Relaxed structures from a DFT study of the asymmetric 87° grain boundary (1 -1 4)/(-1 1 -1) in L10 TiAl

They can include metastable forms and reference structures, such as a clean host or a free molecule. Learned potentials proposed many of the starting structures, and made any amorphous part.

A form of the boundary (109 Al and 109 Ti atoms), relaxed in r2SCAN:
218
Lattice="9.8293 0 0.0096 -4.9672 10.9097 0.0014 -0.2064 -0.2345 33.1018" pbc="T T T"
Ti 4.123 1.805 0.005
Al -2.484 5.455 0
Al -4.131 9.082 0.057
Al -0.021 4.379 0.844
Al 1.629 0.701 0.876
Ti 6.535 0.733 0.911
Ti 4.913 4.315 0.939
Al -1.679 7.995 0.921
Ti 3.227 8.049 0.956
Ti 7.368 3.258 1.727
Al 0.77 6.914 1.746
Al 2.443 3.252 1.769
Al -0.891 10.534 1.815
Ti 4.033 10.603 1.782
Ti 5.727 6.881 1.86
Ti -0.04 2.178 2.593
Al 3.252 5.779 2.608
Al 4.92 2.147 2.735
Ti -1.624 5.793 2.786
Ti -3.36 9.424 2.79
Al 1.57 9.548 2.758
Ti 2.365 1.07 3.51
Ti 0.853 4.739 3.535
Al 5.784 4.591 3.602
Ti -0.886 8.326 3.571
Al 3.999 8.461 3.577
Al 7.329 1.127 3.662
Ti 1.648 7.301 4.342
Al -1.661 3.649 4.374
Al 9.738 0.022 4.547
Ti 3.334 3.58 4.532
Ti 4.784 0.032 4.565
Al -3.144 7.253 4.637
Ti 4.177 6.174 5.082
Al 0.75 2.541 5.16
Al -2.547 9.839 5.603
Ti -0.571 6.019 5.71
Ti 5.705 2.313 5.788
Ti 2.292 10.303 5.95
Al -0.031 8.68 6.022
Ti 4.788 8.649 6.137
Al 2.987 1.548 6.205
Al 1.952 5.213 6.198
Ti 6.577 5.105 6.276
Al 8.436 2.496 6.718
Al 2.358 7.683 6.885
Ti 0.11 0.126 7.429
Ti -2.177 7.498 7.431
Ti 4.74 -0.043 7.538
Ti 3.8 3.779 7.637
Ti 1.099 3.286 7.698
Al 4.449 6.38 7.724
Al 6.382 3.419 8.171
Al -1.1 4.875 8.296
Al 7.162 0.863 8.36
Al 0.425 8.282 8.54
Al 2.308 1.086 8.702
Al 5.556 8.496 8.719
Ti 3.005 9.285 9.049
Ti 1.602 5.773 9.057
Ti -0.348 2.101 9.416
Ti 6.405 5.761 9.494
Ti -1.857 9.458 9.481
Ti 4.762 1.953 9.572
Al 2.303 3.237 10.202
Al -1.016 6.853 10.227
Al 3.919 6.878 10.311
Al 0.628 10.399 10.275
Al -4.351 10.519 10.32
Al 7.197 3.207 10.526
Ti 4.732 4.267 11.142
Ti -0.175 4.371 11.051
Ti 1.43 7.898 11.113
Ti 7.976 0.605 11.16
Ti 3.153 0.62 11.313
Ti -3.436 7.944 11.262
Al 0.654 1.777 12.045
Al 2.277 5.382 11.99
Al 3.877 9.005 12.018
Al 7.213 5.382 12.121
Al -0.991 8.992 12.111
Al 5.6 1.727 12.164
Ti 3.146 2.847 12.944
Ti 8.089 2.824 13.025
Ti -0.166 6.462 12.98
Ti 4.74 6.456 12.956
Ti -3.487 10.102 12.979
Ti 1.434 10.072 13.001
Al 0.685 3.929 13.828
Al 2.293 7.539 13.833
Al 3.969 0.268 13.917
Al 8.873 0.265 13.859
Al 5.607 3.91 13.861
Al -2.618 7.545 13.895
Ti 1.505 1.38 14.723
Ti 3.128 4.997 14.729
Ti 4.752 8.624 14.743
Ti 6.451 1.349 14.796
Ti -1.758 4.999 14.79
Ti -0.144 8.615 14.803
Al 3.983 2.452 15.64
Al 5.595 6.076 15.644
Al -0.918 2.447 15.673
Al 0.695 6.076 15.666
Al -2.614 9.724 15.652
Al 2.314 9.707 15.673
Ti 6.458 3.528 16.547
Ti 3.147 7.155 16.547
Ti -0.087 -0.108 16.551
Ti 4.828 -0.108 16.551
Ti 1.541 3.539 16.555
Ti -1.77 7.167 16.555
Al 2.374 0.988 17.429
Al 3.993 4.618 17.436
Al 5.606 8.247 17.429
Al 7.301 0.97 17.45
Al -0.907 4.618 17.458
Al 0.705 8.242 17.462
Ti 4.832 2.079 18.299
Ti 6.446 5.696 18.312
Ti -1.763 9.345 18.306
Ti -0.064 2.071 18.359
Ti 1.56 5.697 18.373
Ti 3.183 9.314 18.379
Al 7.306 3.149 19.207
Al -0.919 6.785 19.241
Al -4.185 10.429 19.243
Al 0.719 10.426 19.185
Al 2.395 3.155 19.269
Al 4.003 6.765 19.274
Ti 3.254 0.622 20.101
Ti 8.175 0.592 20.123
Ti -0.052 4.239 20.147
Ti 4.854 4.232 20.123
Ti -3.402 7.87 20.077
Ti 1.542 7.847 20.158
Al -0.912 8.968 20.938
Al 5.678 1.702 20.991
Al -2.525 5.312 20.981
Al 0.811 1.689 21.084
Al 2.411 5.312 21.112
Al 4.034 8.917 21.057
Ti 8.124 2.75 21.84
Ti 1.535 10.074 21.789
Ti -3.288 10.089 21.942
Ti 3.258 2.796 21.989
Ti -0.044 6.427 21.961
Ti 4.862 6.323 22.051
Al -2.509 7.487 22.576
Al 9.039 0.175 22.782
Al 4.06 0.295 22.827
Al 0.769 3.816 22.791
Al 5.704 3.841 22.875
Al 2.384 7.457 22.9
Ti -0.074 8.741 23.53
Ti 6.545 1.236 23.621
Ti -1.717 4.933 23.608
Ti 5.036 8.593 23.686
Ti 3.086 4.921 24.045
Ti 1.683 1.409 24.053
Al -0.868 2.198 24.383
Al 2.38 9.608 24.4
Al 4.262 2.413 24.562
Al -2.474 9.831 24.742
Al 5.788 5.819 24.806
Al -1.694 7.275 24.932
Al 0.239 4.314 25.378
Ti 3.589 7.408 25.404
Ti 0.888 6.915 25.465
Ti 4.915 -0.172 25.562
Ti 6.865 3.196 25.671
Ti 4.578 10.568 25.673
Al 2.33 3.011 26.217
Al -3.748 8.198 26.384
Ti -1.889 5.589 26.826
Al 2.736 5.481 26.904
Al 1.701 9.147 26.897
Ti -0.1 2.045 26.965
Al 4.718 2.014 27.08
Ti 2.396 0.391 27.152
Ti -1.017 8.381 27.314
Ti 5.259 4.676 27.392
Al 7.235 0.855 27.499
Al 3.938 8.153 27.942
Ti 0.51 4.52 28.02
Al 7.832 3.441 28.465
Ti -0.096 10.662 28.537
Ti 1.354 7.114 28.57
Al -5.05 10.672 28.555
Al 6.349 7.045 28.728
Ti 3.04 3.393 28.76
Al -2.641 9.567 29.441
Al 0.689 2.233 29.525
Ti 5.574 2.369 29.531
Al -1.097 6.103 29.5
Ti 3.834 5.955 29.567
Ti 2.323 9.624 29.592
Al 3.118 1.146 30.344
Ti 8.048 1.27 30.312
Ti 6.312 4.901 30.316
Al -0.232 8.547 30.368
Al 1.436 4.916 30.494
Ti 4.728 8.516 30.51
Ti -1.039 3.813 31.242
Ti 0.655 0.091 31.32
Al 5.579 0.16 31.288
Al 2.245 7.442 31.333
Al 3.917 3.78 31.357
Ti -2.68 7.436 31.375
Ti 1.461 2.646 32.146
Al 6.367 2.699 32.181
Ti -0.225 6.379 32.163
Ti -1.847 9.961 32.191
Al 3.059 9.994 32.226
Al 4.709 6.315 32.258
Al -1.01 1.612 33.035
Ti 2.225 5.22 33.102
Ti 0.565 8.889 33.097

A form of the boundary (105 Al and 105 Ti atoms), relaxed in r2SCAN:
210
Lattice="9.8293 0 0.0012 -4.9672 10.9097 0.0035 1.0076 1.1835 31.8252" pbc="T T T"
Al 4.094 1.815 0.007
Ti -2.484 5.455 0
Al 2.431 5.455 0
Ti 5.686 9.083 0.024
Ti 1.606 0.739 0.894
Al 6.549 0.731 0.926
Ti -0.038 4.339 0.917
Al 4.896 4.376 0.923
Ti -1.69 7.985 0.854
Al 3.246 7.981 0.926
Ti 2.432 3.275 1.735
Ti 0.768 6.88 1.734
Al 7.351 3.258 1.838
Al 5.696 6.891 1.834
Ti -0.927 10.526 1.769
Al 4.016 10.554 1.835
Ti 1.539 9.432 2.647
Ti 4.836 2.182 2.7
Ti 3.219 5.746 2.737
Al -1.68 5.796 2.73
Al -3.377 9.43 2.699
Al -0.039 2.183 2.754
Al 2.365 1.113 3.612
Al 0.764 4.672 3.621
Ti 5.707 4.682 3.621
Al -0.913 8.303 3.553
Ti 4.021 8.318 3.62
Ti 7.268 1.113 3.678
Al 1.514 7.221 4.371
Al -0.145 10.875 4.392
Al 3.218 3.584 4.548
Ti 8.176 3.626 4.596
Ti 6.503 7.222 4.634
Ti 4.804 10.95 4.563
Al 2.35 9.791 5.223
Ti -2.526 9.768 5.305
Al 5.654 2.566 5.45
Al 4.058 6.055 5.374
Ti -0.889 6.125 5.502
Ti 0.754 2.62 5.736
Ti 1.615 5.096 6.249
Ti -0.128 8.692 6.239
Ti 3.255 1.383 6.268
Al 6.459 5.055 6.3
Al 4.924 8.768 6.284
Al 8.101 1.575 6.424
Ti 2.396 7.639 6.836
Ti 0.773 11.154 6.909
Al -4.069 11.139 7.118
Ti 3.938 3.751 7.514
Ti -1.099 4.047 7.7
Ti -2.486 7.377 7.679
Ti 3.065 10.163 7.793
Ti 4.816 6.782 7.93
Al -1.821 10.033 7.941
Al 0.124 6.783 8.068
Al 4.408 1.199 8.857
Al 9.373 1.302 8.862
Al 1.31 4.59 8.884
Al 6.167 4.642 8.861
Ti 6.894 1.934 9.308
Al 2.908 8.111 9.278
Ti 0.523 9.439 9.32
Ti 2.008 2.066 9.375
Ti 5.489 9.412 9.404
Ti 3.638 5.573 9.833
Al -1.335 5.711 9.838
Al 6.121 6.865 10.435
Al 4.531 3.125 10.544
Al -0.387 3.225 10.529
Al 2.912 10.451 10.549
Al -2.026 10.517 10.555
Al 1.221 6.748 10.68
Ti -1.223 7.936 11.296
Ti 0.503 0.647 11.432
Ti 5.396 0.611 11.404
Ti 6.963 4.225 11.447
Ti 2.11 4.175 11.534
Ti 3.797 7.869 11.634
Al 1.256 8.977 12.245
Al 2.918 1.684 12.318
Al 7.812 1.71 12.25
Al 6.195 9.025 12.274
Al 4.547 5.318 12.409
Al -0.397 5.358 12.371
Ti 0.399 2.803 13.209
Ti 5.334 2.778 13.234
Ti 6.967 6.488 13.198
Ti -1.206 10.071 13.21
Ti 3.705 10.114 13.234
Ti 2.093 6.402 13.285
Al 7.803 3.896 14.115
Al -0.376 7.524 14.073
Al -3.651 11.168 14.118
Al 1.248 11.157 14.087
Al 2.913 3.846 14.176
Al 4.564 7.535 14.184
Ti 8.663 1.345 15.008
Ti 0.456 4.95 15.023
Ti -2.802 8.614 15.035
Ti 2.097 8.617 14.979
Ti 3.792 1.303 15.064
Ti 5.378 4.965 15.057
Al 1.307 2.393 15.909
Al 6.221 2.424 15.921
Al -1.978 6.053 15.912
Al 2.937 6.053 15.912
Al -0.347 9.681 15.904
Al 4.566 9.713 15.916
Ti 3.777 3.488 16.846
Ti 8.675 3.491 16.789
Ti 0.495 7.14 16.767
Ti 5.417 7.155 16.801
Ti -2.789 10.76 16.817
Ti 2.081 10.802 16.76
Al 1.31 4.57 17.641
Al 2.96 8.26 17.649
Al 4.625 0.948 17.738
Al 9.524 0.937 17.706
Al -1.929 8.209 17.71
Al 6.25 4.581 17.752
Ti 3.781 5.703 18.54
Ti 2.169 1.991 18.591
Ti 7.079 2.034 18.615
Ti -1.093 5.617 18.627
Ti 0.54 9.327 18.591
Ti 5.474 9.302 18.615
Al 1.326 6.787 19.416
Al 6.271 6.747 19.454
Al 2.955 10.421 19.507
Al -0.322 3.081 19.55
Al 4.617 3.128 19.579
Al -1.938 10.396 19.574
Ti 2.076 4.236 20.191
Ti 3.764 7.93 20.291
Ti -1.089 7.88 20.377
Ti 0.478 11.494 20.42
Ti 5.371 11.458 20.393
Ti 7.096 4.169 20.529
Al 4.652 5.357 21.144
Al 7.9 1.589 21.27
Al 2.961 1.654 21.276
Al 6.26 8.88 21.296
Al 1.342 8.98 21.28
Al -0.248 5.24 21.389
Al 7.208 6.394 21.987
Ti 2.235 6.532 21.992
Ti 0.384 2.693 22.421
Ti 3.865 10.039 22.449
Ti 5.351 2.666 22.505
Al 2.966 3.994 22.547
Ti -1.021 10.171 22.517
Al 4.564 7.515 22.941
Al -0.294 7.463 22.963
Al -3.5 10.803 22.963
Al 1.466 10.906 22.968
Al 5.75 5.322 23.757
Al 7.694 2.072 23.883
Ti 1.057 5.323 23.894
Ti 2.808 1.942 24.032
Ti 8.36 4.728 24.146
Ti 6.973 8.058 24.125
Ti 1.936 8.354 24.311
Al 9.943 0.966 24.707
Ti 5.101 0.951 24.915
Ti 3.477 4.466 24.989
Al -2.228 10.53 25.4
Al 0.949 3.337 25.541
Al -0.586 7.05 25.524
Ti 6.001 3.413 25.585
Ti 4.258 7.009 25.576
Ti 2.619 10.722 25.557
Ti 5.119 9.485 26.089
Ti 6.762 5.98 26.323
Al 0.219 9.539 26.375
Ti 8.4 2.337 26.52
Al 1.816 6.05 26.451
Al 3.524 2.314 26.602
Ti -0.63 4.883 27.191
Ti -2.302 8.479 27.229
Ti 1.069 1.155 27.261
Al 2.655 8.521 27.277
Al 6.018 1.23 27.433
Al 4.359 4.884 27.454
Ti -1.394 10.992 28.146
Ti 1.853 3.787 28.204
Ti 0.166 7.423 28.203
Al 5.11 7.433 28.203
Al 3.509 10.992 28.212
Al 6.786 3.802 28.272
Al 9.251 2.675 29.126
Al 7.554 6.309 29.095
Ti 2.654 6.359 29.088
Ti 1.037 9.923 29.125
Al 5.913 9.922 29.07
Ti 4.334 2.673 29.178
Al 1.858 1.551 29.99
Al 0.178 5.214 29.99
Al -1.477 8.847 29.986
Ti 6.801 1.58 30.056
Ti 5.105 5.225 30.091
Ti 3.442 8.83 30.09
Al 2.627 4.124 30.899
Al 0.978 7.729 30.901
Ti 5.912 7.766 30.908
Al -0.675 11.374 30.899
Ti 4.268 11.366 30.931
Ti 7.563 4.12 30.97
Ti 0.187 3.022 31.801
Al 1.78 10.29 31.818

A form of the boundary (103 Al and 103 Ti atoms), relaxed in r2SCAN:
206
Lattice="9.8293 0 0.0032 -4.9672 10.9097 0.0022 4.0539 0.9236 31.2973" pbc="T T T"
Al -2.484 5.455 0
Ti 2.431 5.455 0
Al -4.147 9.112 0.005
Ti 0.761 9.085 0.012
Al 1.626 0.725 0.9
Ti 6.547 0.708 0.88
Al -0.037 4.346 0.887
Ti 4.894 4.364 0.887
Al -1.703 7.996 0.9
Ti 3.225 8.009 0.881
Ti 7.323 3.23 1.813
Al 2.441 3.257 1.82
Al 0.759 6.895 1.814
Al -0.891 10.545 1.811
Ti 5.644 6.92 1.861
Ti 4.012 10.518 1.878
Ti -0.025 2.151 2.64
Ti -1.723 5.787 2.646
Al 4.863 2.15 2.708
Al 3.196 5.804 2.717
Al 1.542 9.421 2.722
Ti -3.338 9.472 2.655
Al 7.323 1.046 3.62
Ti 0.735 4.672 3.599
Al 5.648 4.689 3.588
Ti -0.962 8.342 3.618
Ti 2.395 1.051 3.689
Al 4.019 8.37 3.656
Al 8.103 3.556 4.438
Al 6.435 7.271 4.506
Ti -0.141 10.843 4.527
Al 4.808 10.879 4.539
Ti 3.231 3.603 4.573
Ti 1.506 7.245 4.56
Al -0.958 6.132 5.288
Al 0.757 2.533 5.363
Ti 5.667 2.462 5.412
Ti 4.05 6.224 5.373
Ti 2.393 9.799 5.419
Al -2.592 9.778 5.462
Al 1.627 5.031 6.213
Ti 6.414 4.923 6.27
Al -0.105 8.693 6.349
Al 3.269 1.431 6.503
Ti 8.066 1.421 6.452
Ti 4.804 8.854 6.773
Ti 8.959 4.012 6.973
Al 5.63 0.26 7.06
Ti 0.81 0.48 7.072
Ti 7.303 7.505 7.103
Al 2.345 7.679 7.194
Al 4.021 3.974 7.269
Ti -0.005 6.383 7.839
Al 4.992 6.421 7.947
Ti 1.493 2.986 8.143
Ti -1.892 9.92 8.27
Ti 6.173 2.601 8.458
Ti 2.805 10.156 8.482
Al 7.275 5.142 8.849
Al 2.279 5.442 8.806
Al 8.845 2.382 8.941
Al -1.435 7.487 9.61
Al 3.536 7.62 9.564
Al 0.277 10.996 9.582
Al 5.157 11.018 9.596
Ti 2.759 1.223 10.041
Ti 5.979 8.453 9.952
Ti 4.578 4.826 10.128
Ti 1.061 8.366 10.134
Ti -0.169 4.841 10.176
Ti 7.554 1.01 10.603
Al 5.187 2.295 11.116
Al -1.393 9.601 11.136
Al 10.197 2.266 11.211
Al 2.032 6.005 11.34
Al 6.858 6.064 11.264
Al 3.585 9.539 11.276
Ti 7.635 3.496 11.714
Ti 2.774 3.419 11.957
Ti -0.457 7.035 12.125
Ti 4.425 7.059 12.1
Ti 6.033 10.655 12.109
Ti 1.085 10.548 12.208
Al 3.617 0.881 12.87
Al 0.34 4.455 12.943
Al 5.246 4.487 12.878
Al 6.852 8.135 12.936
Al 1.973 8.087 13.029
Al 8.578 0.852 13.066
Ti 6.12 1.971 13.757
Ti 7.714 5.557 13.849
Ti -0.563 9.208 13.841
Ti 1.239 1.929 13.903
Ti 2.821 5.557 13.923
Ti 4.392 9.194 13.936
Al 3.657 3.013 14.681
Al 8.569 3.023 14.712
Al 5.275 6.667 14.733
Al 0.359 6.657 14.774
Al 1.968 10.28 14.829
Al 6.864 10.29 14.759
Ti 4.469 0.469 15.578
Ti 1.186 4.096 15.646
Ti 6.062 4.122 15.561
Ti 7.74 7.748 15.65
Ti 9.425 0.466 15.716
Ti 2.864 7.722 15.735
Al 2.062 1.554 16.537
Al 6.958 1.564 16.467
Al 8.567 5.188 16.522
Al 3.651 5.177 16.562
Al 0.357 8.821 16.584
Al 5.27 8.831 16.615
Ti 4.534 2.65 17.36
Ti 1.213 6.287 17.447
Ti 6.105 6.287 17.373
Ti 7.688 9.915 17.393
Ti 9.489 2.636 17.454
Ti 2.806 9.874 17.539
Al 0.348 10.992 18.23
Al 6.953 3.757 18.267
Al 2.074 3.709 18.36
Al 3.68 7.357 18.417
Al 8.586 7.389 18.353
Al 5.309 10.964 18.426
Ti 7.841 1.296 19.088
Ti 2.893 1.189 19.187
Ti 4.502 4.785 19.196
Ti 9.383 4.809 19.171
Ti 6.152 8.426 19.339
Ti 1.291 8.348 19.582
Al 5.341 2.305 20.02
Al 2.068 5.78 20.031
Al 6.894 5.839 19.956
Al -1.271 9.578 20.085
Al 10.319 2.243 20.16
Al 3.739 9.549 20.18
Ti 1.373 10.834 20.692
Ti 9.095 7.003 21.12
Ti 7.865 3.478 21.161
Ti 4.348 7.018 21.168
Ti 2.947 3.391 21.343
Ti 6.167 10.621 21.255
Al 3.769 0.826 21.699
Al 8.65 0.848 21.714
Al 5.39 4.224 21.732
Al 10.361 4.357 21.686
Al 1.651 6.702 22.447
Al 0.081 9.462 22.355
Al 6.647 6.402 22.49
Ti 6.121 1.688 22.813
Ti 2.753 9.243 22.838
Ti 10.818 1.924 23.026
Ti 7.433 8.858 23.153
Al 3.935 5.423 23.349
Ti 8.931 5.461 23.457
Al 4.905 7.87 24.026
Al 6.581 4.165 24.102
Ti 1.623 4.34 24.193
Ti 8.116 11.364 24.224
Al 3.297 11.584 24.236
Ti -0.033 7.832 24.323
Ti 4.122 2.991 24.523
Ti 0.86 10.423 24.844
Al 5.657 10.413 24.793
Al 9.031 3.151 24.946
Ti 2.512 6.922 25.026
Al 7.3 6.813 25.082
Al 11.518 2.066 25.834
Ti 6.533 2.045 25.877
Ti 4.876 5.62 25.923
Al 8.169 9.311 25.933
Ti 3.259 9.382 25.883
Al 9.884 5.712 26.008
Ti 7.421 4.599 26.736
Ti 5.695 8.241 26.723
Al 4.118 0.965 26.757
Ti 9.068 1.001 26.768
Al 2.491 4.573 26.789
Al 0.824 8.288 26.857
Al 4.907 3.475 27.639
Ti 6.531 10.793 27.607
Ti 9.888 3.503 27.677
Al 3.278 7.155 27.708
Ti 8.191 7.172 27.696
Al 1.603 10.798 27.675
Al 7.385 2.423 28.573
Ti 12.264 2.372 28.64
Al 5.73 6.04 28.579
Ti 10.649 6.058 28.65
Al 4.064 9.694 28.588
Ti 8.952 9.693 28.655
Ti 4.915 1.326 29.418
Ti 3.282 4.925 29.435
Al 9.817 1.299 29.484
Al 8.167 4.949 29.482
Ti 1.603 8.614 29.482
Al 6.486 8.587 29.475
Ti 5.701 3.835 30.415
Al 10.629 3.848 30.395
Ti 4.032 7.48 30.409
Al 8.963 7.498 30.409
Ti 2.38 11.136 30.415
Al 7.3 11.119 30.396
Al 3.244 2.732 31.288
Ti 8.165 2.759 31.284

A form of the boundary (97 Al and 97 Ti atoms), relaxed in r2SCAN:
194
Lattice="9.8293 0 -0.0117 -4.9672 10.9097 0.0098 0.6399 2.9542 29.4939" pbc="T T T"
Ti 0 0 0
Al 4.915 0 0
Al 1.57 7.299 0.009
Ti 6.461 7.315 0.082
Ti 0.834 2.521 0.843
Al 5.722 2.522 0.865
Ti -0.861 6.174 0.889
Al 4.037 6.182 0.879
Al 2.37 9.81 0.905
Ti -2.494 9.862 0.87
Al 6.538 5.033 1.734
Al 8.184 1.431 1.81
Ti 1.61 5.055 1.806
Ti 3.217 1.449 1.9
Ti -0.111 8.709 1.934
Al 4.861 8.787 1.863
Ti 5.698 0.346 2.635
Ti 4.118 4.005 2.631
Al -0.831 3.917 2.674
Ti 2.371 7.636 2.653
Al -2.56 7.674 2.684
Al 0.779 0.355 2.757
Ti 4.889 6.564 3.491
Al 1.595 2.956 3.6
Al -0.019 6.478 3.594
Ti 6.499 2.831 3.672
Ti 3.152 10.142 3.671
Al -1.743 10.191 3.678
Ti 7.328 5.33 4.316
Al 2.483 5.415 4.422
Al 4.049 1.843 4.47
Ti 8.905 1.736 4.594
Al 0.766 9.034 4.675
Ti 5.66 9.271 4.939
Ti -1.707 7.862 5.216
Al 6.389 0.698 5.302
Al 3.242 7.929 5.264
Ti 1.721 0.942 5.351
Ti -0.025 4.406 5.431
Al 4.886 4.424 5.379
Al 5.799 6.796 5.998
Ti -1.191 10.202 6.508
Ti 3.537 10.334 6.569
Ti 7.335 3.011 6.656
Al 1.698 6.268 6.784
Al -1.95 5.637 6.931
Al 0.093 2.337 7.031
Ti 4.849 2.355 6.977
Ti 2.532 3.557 6.98
Al -0.429 7.598 7.57
Al 4.191 7.554 7.704
Al -3.903 10.806 7.688
Al 1.013 11.029 7.835
Ti 5.342 4.868 8.233
Ti -3.014 8.26 8.199
Ti 0.239 4.714 8.443
Ti 1.88 8.535 8.431
Ti 3.368 1.086 8.542
Ti 8.354 1.086 8.701
Al 2.699 5.844 9.256
Al 5.982 2.288 9.407
Al -0.628 9.51 9.391
Al 4.314 9.521 9.399
Al 1.054 2.232 9.452
Al 7.632 5.902 9.49
Ti 3.497 3.38 10.074
Ti 5.125 6.983 10.218
Ti 8.446 3.317 10.301
Ti 0.256 6.985 10.263
Ti -3.102 10.54 10.31
Ti 1.852 10.562 10.416
Al 1.074 4.425 11.132
Al 5.969 4.429 11.121
Al -2.237 8.033 11.14
Al 2.684 8.026 11.151
Al -0.623 11.709 11.178
Al 4.317 11.682 11.249
Ti 3.507 5.501 12.015
Ti 1.911 1.889 12.057
Ti 6.846 1.867 12.082
Ti -1.361 5.499 12.094
Ti 0.205 9.126 12.083
Ti 5.114 9.115 12.09
Al 4.367 2.963 12.91
Al 5.987 6.572 12.925
Al 9.295 2.949 12.965
Al 1.077 6.594 12.951
Al -2.23 10.225 12.966
Al 2.69 10.206 13.016
Ti 6.84 4.025 13.847
Ti 1.91 4.057 13.83
Ti 3.533 7.649 13.86
Ti -1.375 7.674 13.868
Ti 0.237 11.311 13.853
Ti 5.159 11.304 13.87
Al 2.761 1.495 14.726
Al 4.382 5.112 14.715
Al 5.997 8.747 14.741
Al -0.53 5.127 14.752
Al 1.084 8.762 14.778
Al 2.706 12.379 14.767
Ti 0.308 2.57 15.624
Ti 5.229 2.563 15.641
Ti 1.934 6.225 15.634
Ti 6.842 6.201 15.626
Ti -1.373 9.849 15.646
Ti 3.557 9.817 15.663
Al 7.697 3.649 16.527
Al 2.777 3.668 16.477
Al 4.39 7.281 16.542
Al -3.828 10.925 16.528
Al -0.52 7.302 16.569
Al 1.1 10.911 16.584
Ti 5.262 4.749 17.411
Ti 0.353 4.759 17.404
Ti 6.828 8.376 17.4
Ti -1.379 12.007 17.412
Ti 3.556 11.985 17.436
Ti 1.96 8.373 17.478
Al 1.15 2.192 18.244
Al 6.089 2.165 18.316
Al 2.783 5.848 18.342
Al 7.704 5.841 18.354
Al -0.502 9.445 18.373
Al 4.392 9.45 18.362
Ti 3.615 3.313 19.078
Ti 8.569 3.335 19.183
Ti 5.211 6.889 19.231
Ti -2.979 10.557 19.193
Ti 0.342 6.891 19.276
Ti 1.97 10.495 19.42
Al -2.165 7.972 20.004
Al 4.413 11.642 20.041
Al 1.152 4.354 20.095
Al 6.095 4.365 20.103
Al -0.515 11.586 20.087
Al 2.768 8.03 20.237
Ti -2.887 12.788 20.793
Ti 2.099 12.788 20.951
Ti 3.587 5.339 21.063
Ti 5.228 9.16 21.051
Ti 8.48 5.614 21.295
Ti 0.124 9.006 21.261
Al 4.454 2.845 21.658
Al 9.369 3.068 21.806
Al 1.276 6.32 21.789
Al 5.896 6.276 21.924
Ti 2.935 10.317 22.514
Ti 0.618 11.52 22.516
Al 5.373 11.538 22.462
Al 7.417 8.237 22.563
Al 3.769 7.606 22.71
Ti -1.869 10.863 22.838
Ti 1.93 3.54 22.925
Ti 6.658 3.672 22.986
Al -0.332 7.079 23.496
Al 0.581 9.45 24.114
Ti 5.492 9.468 24.063
Ti 3.746 12.932 24.142
Al 2.225 5.945 24.229
Al -0.922 13.176 24.191
Ti 7.174 6.012 24.278
Ti -0.193 4.603 24.554
Al 4.7 4.84 24.818
Ti -3.438 12.138 24.899
Al 1.418 12.031 25.023
Al 2.984 8.46 25.071
Ti -1.861 8.544 25.177
Ti 2.315 3.732 25.823
Al 7.21 3.684 25.816
Ti -1.032 11.043 25.822
Al 5.486 7.396 25.899
Al 3.872 10.918 25.893
Ti 0.578 7.31 26.003
Al 4.687 13.519 26.737
Ti 3.096 6.239 26.841
Al 8.026 6.2 26.81
Al 6.298 9.957 26.82
Ti 1.349 9.87 26.863
Ti -0.231 13.529 26.858
Al 0.606 5.087 27.631
Ti 5.578 5.165 27.559
Ti 2.249 12.425 27.593
Ti 3.856 8.819 27.687
Al -2.717 12.443 27.683
Al -1.071 8.841 27.76
Ti 7.961 4.012 28.624
Al 3.097 4.065 28.588
Al 1.43 7.693 28.615
Ti 6.328 7.7 28.605
Al -0.255 11.352 28.628
Ti 4.633 11.353 28.65
Ti -0.995 6.559 29.411
Al 3.897 6.576 29.485
